Relaxed structures: amorphous Zr80Mg12Sr8 oxynitride with 17% N

A learned potential made each cell by melting and quenching, and DFT then relaxed it at 0 K.

A cell of the glass, with its volume free (Mg4N10O50Sr3Zr29), relaxed in r2SCAN+rVV10:
96
Lattice="10.9145 0 0 0 10.9145 0 0 0 10.9145" pbc="T T T"
Sr 8.218 6.565 0.158
Zr 0.496 8.543 0.189
Zr 6.3 2.982 0.327
O 10.474 10.588 0.3
Zr 8.633 0.671 0.397
Zr 3.136 10.293 0.498
O 1.36 3.986 0.659
O 3.614 6.104 0.944
O 7.509 9.86 0.867
O 4.409 3.073 1.11
O 1.745 1.471 1.338
N 6.531 4.887 1.261
N 4.29 8.693 1.302
O 8.053 2.525 1.401
O 1.146 6.772 1.387
O 9.817 8.087 1.453
O 1.623 9.38 1.734
O 9.289 5.453 2.12
O 6.144 0.952 2.285
Zr 4.715 4.875 2.291
Zr 2.944 7.506 2.434
N 9.228 0.219 2.543
Zr 0.441 0.251 2.473
Zr 5.583 9.836 2.48
O 3.738 0.025 2.565
Zr 1.235 3.408 2.606
O 6.834 7.924 2.706
Zr 8.582 9.146 2.71
Zr 7.8 4.329 2.837
Zr 10.68 6.677 2.952
Zr 4.482 1.968 3.248
O 3.083 3.673 3.214
O 0.178 2.017 3.524
N 5.804 3.514 3.505
O 0.571 4.939 3.656
N 4.223 6.42 3.676
Zr 7.683 1.209 3.769
O 1.431 7.499 3.89
O 7.221 10.06 3.973
O 9.737 8.143 4.139
N 4.829 9.236 4.32
O 7.133 5.553 4.438
Zr 5.961 7.278 4.431
N 0.939 10.476 4.401
O 8.225 3.001 4.462
O 3.079 1.437 4.686
Zr 3.091 10.299 4.746
O 5.751 1.27 4.897
Sr 2.268 5.461 5.343
Mg 0.31 1.401 5.407
Zr 0.445 8.761 5.533
Zr 6.36 3.779 5.562
O 2.442 8.734 5.824
O 8.021 0.4 5.882
Zr 6.189 10.252 5.867
N 4.311 3.894 6.29
O 6.425 8.195 6.262
N 1.388 2.894 6.466
O 0.336 6.868 6.523
Zr 3.266 2.203 6.575
O 4.078 0.033 6.837
O 6.39 5.243 7.066
O 10.232 1.208 7.208
O 7.143 2.681 7.251
O 9.592 4.277 7.496
O 0.33 9.624 7.465
Zr 8.182 1.067 7.835
Mg 6.573 7.052 7.902
O 6.569 10.556 7.922
Zr 0.149 3.017 8.045
Zr 10.275 6.135 8.077
Sr 2.686 8.788 8.08
Mg 7.775 4.385 8.174
Zr 4.738 4.53 8.274
O 4.482 6.561 8.516
O 4.001 2.357 8.565
O 8.355 6.317 8.581
Zr 4.94 0.49 8.902
O 0.81 4.855 8.852
Zr 10.856 0.042 9.013
O 8.865 10.322 9.228
O 1.292 1.76 9.308
O 9.471 1.836 9.523
O 6.324 4.024 9.521
N 4.436 9.616 9.703
O 3.222 4.451 9.768
O 6.518 7.77 9.843
Mg 7.076 9.618 9.788
O 10.758 6.99 9.937
O 1.571 9.995 9.947
O 6.768 1.127 10.049
O 2.404 7.617 10.175
Zr 4.602 7.6 10.414
Zr 1.752 5.705 10.505
Zr 2.684 2.593 10.553
O 3.999 1.041 10.707

A cell of the glass, with its volume free (Mg5N10O51Sr3Zr29), relaxed in r2SCAN+rVV10:
98
Lattice="10.7906 0 0 0 10.7906 0 0 0 10.7906" pbc="T T T"
Mg 7.014 5.673 0.044
Zr 3.202 0.269 0.096
O 5.406 4.624 0.136
Zr 3.683 5.649 0.198
O 8.107 9.993 0.162
O 5.068 9.954 0.318
Zr 8.874 3.002 0.357
O 1.61 1.55 0.572
O 1.838 6.845 0.724
O 10.677 3.953 0.929
O 6.621 1.282 1.137
N 2.536 4.125 1.14
Zr 8.352 8.224 1.183
N 2.044 9.623 1.229
Zr 0.16 0.174 1.381
O 9.496 1.487 1.535
O 4.331 6.984 1.644
O 4.004 1.22 1.769
O 7.22 6.515 1.846
O 7.955 3.878 2.053
O 10.028 6.614 2.124
Sr 5.53 3.247 2.158
Zr 1.095 5.143 2.172
Zr 5.557 10.683 2.211
O 9.79 9.435 2.328
Mg 2.419 2.302 2.383
Zr 2.881 8.204 2.382
O 6.898 9.115 2.354
Mg 5.761 7.507 2.856
O 0.928 1.053 3.138
Zr 8.537 5.531 3.075
O 1.666 6.862 3.372
O 4.413 9.14 3.387
Zr 10.634 7.98 3.638
O 6.419 0.813 3.822
O 2.36 4.379 3.811
O 10.266 4.523 3.812
O 8.527 7.747 3.898
Mg 8.009 9.752 3.851
Sr 9.576 2.063 3.953
O 3.294 1.841 4.193
O 1.38 9.235 4.259
O 4.853 6.732 4.555
O 5.27 3.54 4.719
Zr 1.954 0.342 4.811
O 7.701 5.523 4.944
Mg 2.809 6.149 4.872
O 9.155 10.773 5.072
Zr 5.215 1.576 5.251
N 10.436 7.157 5.521
N 6.893 9.163 5.538
Zr 2.74 3.421 5.579
O 3.945 10.564 5.618
O 1.108 2.106 5.694
Zr 4.923 8.591 5.702
Zr 10.382 4.962 5.839
Zr 5.788 5.242 5.898
Zr 8.169 7.423 6.014
O 2.729 7.531 6.292
N 1.456 4.908 6.385
O 6.686 1.542 6.621
O 9.668 3.034 6.643
O 3.918 4.939 6.65
Zr 0.961 8.441 6.638
Zr 7.806 10.727 6.636
O 3.851 2.059 6.826
N 1.42 10.534 6.826
N 6.198 7.057 7.001
O 9.033 5.548 7.302
O 6.637 4.191 7.396
Zr 0.248 1.526 7.57
O 4.564 9.271 7.647
Zr 3.331 0.157 7.717
O 9.183 8.144 7.695
O 9.486 0.237 7.868
Zr 2.367 5.898 7.987
Zr 8.355 3.602 8.175
N 1.017 7.502 8.457
N 7.086 9.918 8.52
O 1.894 1.852 8.685
Sr 4.923 3.28 8.717
Zr 5.764 8.015 8.747
Zr 9.836 6.302 9.045
O 0.573 5.013 9.05
Zr 9.06 9.528 9.218
O 2.948 4.444 9.34
O 4.045 6.87 9.272
O 4.541 1.001 9.374
O 10.181 2.54 9.378
O 2.606 9.824 9.361
O 7.461 2.249 9.55
N 8.59 4.813 9.894
Zr 6.485 0.419 10.059
Zr 1.3 3.347 10.167
O 7.218 7.527 10.171
O 0.029 10.207 10.231
Zr 1.278 8.516 10.272
O 9.894 7.868 10.444

A cell of the glass, with its volume free (Mg4N10O50Sr3Zr29), relaxed in r2SCAN+rVV10:
96
Lattice="10.8748 0 0 0 10.8748 0 0 0 10.8748" pbc="T T T"
O 9.819 0.125 0.183
Sr 10.718 2.253 0.188
Zr 5.197 5.883 0.253
O 4.31 1.547 0.416
O 3.61 4.637 0.373
O 1.092 9.091 0.739
Zr 3.144 10.783 0.78
Zr 6.401 1.776 0.895
O 8.998 5.593 0.939
N 0.95 6.419 0.907
O 8.904 8.596 0.869
O 8.326 2.716 1.093
O 6.145 4.206 1.331
N 6.317 7.232 1.326
N 3.576 7.016 1.536
O 1.883 3.223 1.609
Zr 8.909 10.513 1.901
Zr 2.286 5.254 1.952
O 4.685 9.937 2.023
Zr 8.162 7.035 2.099
O 2.305 0.578 2.502
O 7.317 0.718 2.476
O 10.145 1.167 2.625
Zr 0.535 7.813 2.576
Zr 4.975 8.047 2.666
O 5.194 2.024 2.859
Sr 9.561 3.409 3.211
N 10.128 9.453 3.22
Zr 3.058 2.326 3.283
Zr 5.923 3.94 3.364
O 3.779 4.356 3.421
O 7.416 5.548 3.419
O 1.822 9.092 3.513
O 9.771 6.9 3.636
N 7.156 8.908 3.558
Zr 0.653 0.114 3.708
N 1.572 6.132 3.741
Zr 6.004 10.706 3.709
O 1.212 2.254 4.232
O 7.458 3.18 4.418
O 4.198 7.426 4.472
Zr 8.934 8.698 4.806
O 4.255 10.109 4.882
O 3.732 1.957 5.159
O 5.586 4.965 5.199
Zr 3.602 5.649 5.185
Zr 7.654 5.362 5.444
Zr 0.376 6.045 5.384
Zr 2.56 9.037 5.377
O 6.475 0.5 5.458
O 9.678 4.592 5.475
O 9.231 10.446 5.678
N 1.255 10.785 5.745
Mg 7.266 2.158 6.041
O 10.658 7.885 5.956
O 2.054 4.381 6.089
Zr 1.896 1.916 6.188
O 8.16 7.116 6.25
O 2.32 7.098 6.278
Zr 4.745 0.308 6.686
O 7.553 4.094 7.071
Zr 10.204 0.222 7.272
O 4.212 5.744 7.285
O 3.43 9.414 7.278
O 5.844 1.963 7.414
N 0.242 2.194 7.429
O 8.598 1.692 7.478
Zr 9.7 3.633 7.523
O 0.043 5.472 7.567
Mg 9.73 7.197 7.562
O 3.145 1.154 7.65
Zr 3.746 7.558 8.003
Zr 2.067 4.915 8.091
O 5.888 10.257 8.146
Zr 5.776 3.888 8.317
O 0.544 9.977 8.563
O 3.714 3.657 8.684
O 8.805 10.172 8.711
Mg 2.34 10.657 8.733
Zr 7.169 0.8 8.791
O 2.141 6.79 8.984
O 9.748 7.455 9.433
O 9.501 4.102 9.504
N 6.465 5.383 9.579
O 1.316 3.992 9.703
N 6.646 2.647 9.792
O 4.59 7.4 9.776
Sr 6.904 8.58 9.931
Zr 10.268 9.322 10.098
O 3.182 9.514 10.11
O 1.941 1.083 10.399
Zr 2.948 2.91 10.412
Mg 10.44 5.819 10.363
Zr 7.838 4.25 10.695
O 6.943 0.099 10.753
Zr 2.436 7.675 10.861

A cell of the glass, with its volume free (Mg5N12O54Sr3Zr32), relaxed in r2SCAN+rVV10:
106
Lattice="11.1247 0 0 0 11.1247 0 0 0 11.1247" pbc="T T T"
Zr 9.822 10.088 0.134
N 2.189 0.997 0.181
O 5.595 10.318 0.265
Zr 6.889 0.77 0.411
O 5.559 7.76 0.417
N 10.11 3.011 0.808
O 3.208 9.737 0.765
Sr 2.235 7.458 0.867
O 0.131 6.494 1.15
O 10.91 0.573 1.212
Sr 3.377 3.096 1.174
O 8.843 5.489 1.284
O 3.969 5.653 1.291
O 9.067 8.296 1.435
O 0.531 9.225 1.381
Zr 7.322 7.118 1.482
O 8.343 11.119 1.704
O 7.556 2.58 1.808
Zr 1.714 10.871 1.775
Zr 10.798 4.73 1.906
Zr 4.921 9.456 2.112
Zr 9.463 1.62 2.262
O 6.781 8.773 2.536
O 5.228 0.242 2.806
Zr 10.564 8.118 2.819
O 4.925 3.711 2.853
O 1.434 4.439 3.038
O 4.31 7.708 2.97
N 2.253 1.389 3.065
N 6.836 5.77 3.163
Zr 4.606 5.701 3.263
Mg 8.234 9.849 3.288
O 10.247 10.053 3.446
O 10.516 2.875 3.476
Zr 6.744 3.388 3.517
O 3.097 9.965 3.486
O 10.25 5.924 3.636
O 1.207 7.817 3.769
Zr 1.388 2.746 4.185
Zr 3.83 0.622 4.272
O 8.26 1.587 4.364
Mg 3.092 8.088 4.422
O 2.983 5.972 4.548
O 9.103 8.002 4.604
O 5.53 2.186 4.799
Zr 0.96 5.93 4.753
Zr 8.159 6.176 4.772
O 8.138 4.066 4.991
O 7.446 10.17 5.011
O 5.363 5.008 5.31
Sr 0.542 9.83 5.347
O 2.967 2.493 5.522
Zr 9.74 2.578 5.469
O 0.379 1.534 5.693
Zr 6.732 0.751 5.837
O 0.116 4.227 5.774
O 4.963 10.904 5.915
O 6.924 7.252 5.998
O 2.456 11.096 6.04
O 0.832 7.143 6.302
Zr 4.643 3.437 6.409
N 3.728 8.066 6.479
Zr 8.312 9.049 6.458
Zr 5.124 6.562 6.802
Mg 7.581 3.824 6.915
O 8.811 5.599 7.015
O 10.106 9.624 7.022
Zr 1.943 1.638 7.265
Zr 3.672 9.969 7.296
N 6.125 2.327 7.368
N 9.232 2.676 7.424
O 3.506 5.399 7.409
O 7.725 10.957 7.383
O 6.219 4.854 7.824
Zr 2.176 7.128 7.783
Zr 10.342 4.506 7.927
O 3.387 2.898 8.01
O 1.875 9.063 8.229
O 7.75 8.312 8.268
O 0.88 5.559 8.403
O 2.793 0.381 8.594
O 0.797 2.831 8.601
Mg 0.029 9.663 8.655
Zr 8.681 0.925 8.792
Zr 7.638 6.215 8.789
O 5.57 7.13 8.851
O 4.897 9.916 8.935
Zr 2.314 4.334 9.207
Zr 5.795 3.097 9.357
N 10.505 0.364 9.625
N 9.328 5.139 9.609
O 2.873 6.462 9.786
Zr 6.53 8.973 9.874
N 7.584 2.198 10.096
O 4.121 4.097 10.148
O 10.466 8.609 10.113
N 7.935 10.558 10.26
Zr 3.78 0.003 10.404
N 6.59 4.902 10.423
Zr 4.794 6.021 10.559
O 7.847 7.375 10.554
O 5.019 1.616 10.707
Zr 0.431 1.929 10.706
Mg 9.838 6.919 10.904
O 1.44 3.83 10.974
Zr 8.361 3.995 11.056

A cell of the glass, with its volume free (Mg4N10O50Sr3Zr29), relaxed in r2SCAN+rVV10:
96
Lattice="10.8309 0 0 0 10.8309 0 0 0 10.8309" pbc="T T T"
N 8.296 2.715 0.282
O 0.921 2.907 0.271
Sr 8.979 5.487 0.272
N 7.463 9.419 0.349
Zr 5.99 0.057 0.463
Zr 4.824 4.735 0.507
Zr 1.907 6.405 0.524
O 6.288 6.087 0.636
O 4.842 9.092 1.049
O 10.615 0.61 1.088
O 2.182 8.255 1.431
O 3.402 5.701 1.728
O 0.216 6.087 1.682
O 2.462 10.709 1.739
Zr 1.333 1.704 2.001
Sr 10.803 9.183 1.961
Zr 7.769 2.637 2.235
N 6.216 1.018 2.272
O 5.288 4.026 2.35
O 8.553 4.447 2.704
O 2.964 2.597 2.862
Zr 3.582 9.347 2.892
O 0.309 3.181 3.097
O 8.717 1.221 3.263
Zr 4.871 2.241 3.272
Zr 0.001 5.13 3.511
O 3.916 7.465 3.617
Zr 4.02 5.389 3.687
O 0.671 0.753 3.8
O 5.352 9.722 3.916
Zr 7.346 10.589 3.909
O 6.024 6.052 3.953
O 7.611 8.592 4.107
O 6.753 2.958 4.255
N 1.877 5.479 4.289
Mg 10.075 2.068 4.375
O 9.307 6.357 4.36
Zr 7.666 5.059 4.557
O 0.25 8.241 4.647
N 2.566 9.484 4.627
Zr 5.685 7.89 4.938
O 4.532 1.397 5.004
O 9.288 10.126 5.109
O 4.425 3.91 5.212
O 9.736 3.928 5.243
Zr 2.234 7.408 5.161
Sr 2.126 2.859 5.327
Zr 0.739 10.242 5.28
Zr 9.18 8.009 5.524
O 7.055 0.472 5.75
Mg 3.857 10.63 5.92
N 4.155 6.62 5.981
O 7.305 7.089 6.085
Zr 6.102 2.336 6.181
O 10.327 1.571 6.356
O 2.012 0.543 6.477
N 7.266 4.42 6.477
O 5.009 9.061 6.614
Zr 8.846 0.218 6.998
Zr 4.401 4.889 7.067
Zr 9.152 3.521 7.153
N 2.012 7.779 7.164
O 10.698 9.718 7.193
O 4.788 0.794 7.411
O 9.709 7.082 7.374
O 7.85 2.034 7.531
O 2.515 4.357 7.466
O 7.827 9.495 7.837
O 5.354 3.228 7.91
Zr 7.403 6.142 7.907
Zr 3.969 7.777 7.9
Mg 5.98 10.193 7.981
Zr 0.889 0.669 8.167
Zr 0.52 7.677 8.476
O 10.639 2.956 8.631
N 5.381 6.265 8.554
O 8.358 4.562 8.849
O 2.356 2.021 8.852
N 9.689 0.391 9.052
Zr 4.369 1.767 9.091
Zr 1.534 3.947 9.236
O 4.914 9.072 9.317
O 1.757 10.109 9.275
Mg 7.107 2.798 9.4
O 6.385 0.826 9.466
O 0.622 5.821 9.604
O 7.881 7.342 9.569
Zr 8.823 9.353 9.678
O 2.717 7.614 9.808
O 3.021 4.799 10.303
O 10.496 8.417 10.297
Zr 9.996 1.868 10.498
O 5.353 3.046 10.467
O 4.041 0.496 10.634
Zr 6.138 7.839 10.553
Zr 3.011 9.529 10.708

A cell of the glass, with its volume free (Mg5N10O51Sr3Zr29), relaxed in r2SCAN+rVV10:
98
Lattice="10.7882 0 0 0 10.7882 0 0 0 10.7882" pbc="T T T"
O 2.694 5.156 0.144
Zr 1.094 1.204 0.225
O 7.983 4.028 0.282
N 5.591 5.467 0.318
Mg 3.12 9.727 0.306
Zr 9.044 6.22 0.422
Zr 4.005 6.92 0.596
O 10.541 7.449 0.585
N 1.073 9.956 0.996
Zr 9.198 10.354 0.988
O 8.004 1.272 1.124
O 1.959 2.731 1.431
Zr 5.957 0.209 1.479
O 3.92 0.425 1.46
N 5.731 2.529 1.507
N 4.872 8.564 1.515
O 7.399 9.537 1.467
Zr 9.235 2.942 1.618
O 10.488 1.313 1.85
O 10.351 4.83 1.768
Zr 1.742 4.953 1.848
Zr 6.183 4.757 2.062
O 2.299 6.925 2.081
N 7.913 6.289 2.287
Zr 0.618 8.363 2.267
Zr 3.802 2.349 2.354
O 4.039 4.596 2.411
Zr 6.678 7.984 2.613
O 9.633 9.253 2.609
O 7.786 3.686 2.999
Sr 3.534 9.597 3.416
O 6.031 0.367 3.468
Zr 0.909 2.036 3.586
O 5.485 6.334 3.639
N 2.691 1.121 3.708
Mg 6.633 2.236 3.74
O 2.029 3.978 3.709
Zr 9.238 5.392 3.748
O 10.622 6.836 3.802
O 10.043 3.433 4.037
O 4.74 2.834 4.232
O 1.367 8.823 4.267
O 10.302 0.85 4.357
Zr 3.949 4.858 4.5
N 6.88 8.696 4.592
Sr 9.475 9.541 5.025
O 8.175 5.912 5.425
O 4.369 10.46 5.412
Zr 3.391 1.594 5.545
N 7.509 1.6 5.473
O 2.581 5.994 5.472
Zr 1.084 7.321 5.59
Zr 6.371 10.681 5.641
Zr 9.423 2.111 5.657
O 5.664 4.945 5.746
Zr 6.292 7.011 5.653
O 1.357 2.22 5.781
O 0.011 5.551 6.12
O 3.464 3.63 6.322
O 4.619 7.67 6.536
Zr 1.421 4.207 6.817
Mg 3.573 9.431 6.797
O 10.006 0.462 6.868
O 5.147 1.577 6.942
O 10.222 8.003 6.879
O 2.679 0.403 7.216
Zr 5.463 3.616 7.213
Zr 9.195 6.344 7.195
O 2.102 8.223 7.229
N 10.302 3.162 7.374
O 7.389 10.007 7.378
O 7.242 7.228 7.62
Zr 0.888 1.284 7.744
O 2.083 5.518 8.203
Zr 3.503 6.992 8.177
O 4.692 5.223 8.31
O 4.843 9.746 8.314
Mg 8.833 0.246 8.426
O 7.064 4.029 8.439
O 1.946 2.84 8.511
Zr 4.269 0.819 8.746
Zr 6.749 8.959 9.017
Zr 9.28 3.518 9.087
N 9.217 5.647 9.128
O 8.09 1.857 9.189
O 4.761 2.805 9.264
Sr 0.5 8.59 9.311
O 10.776 0.477 9.413
Mg 3.165 4.143 9.362
Zr 6.54 5.872 9.36
O 5.202 7.466 9.406
O 2.684 0.477 9.903
O 8.595 9.719 9.861
O 2.823 7.96 10.007
O 5.889 0.498 10.124
Zr 6.537 2.555 10.328
O 7.57 7.389 10.363
O 10.426 2.878 10.633
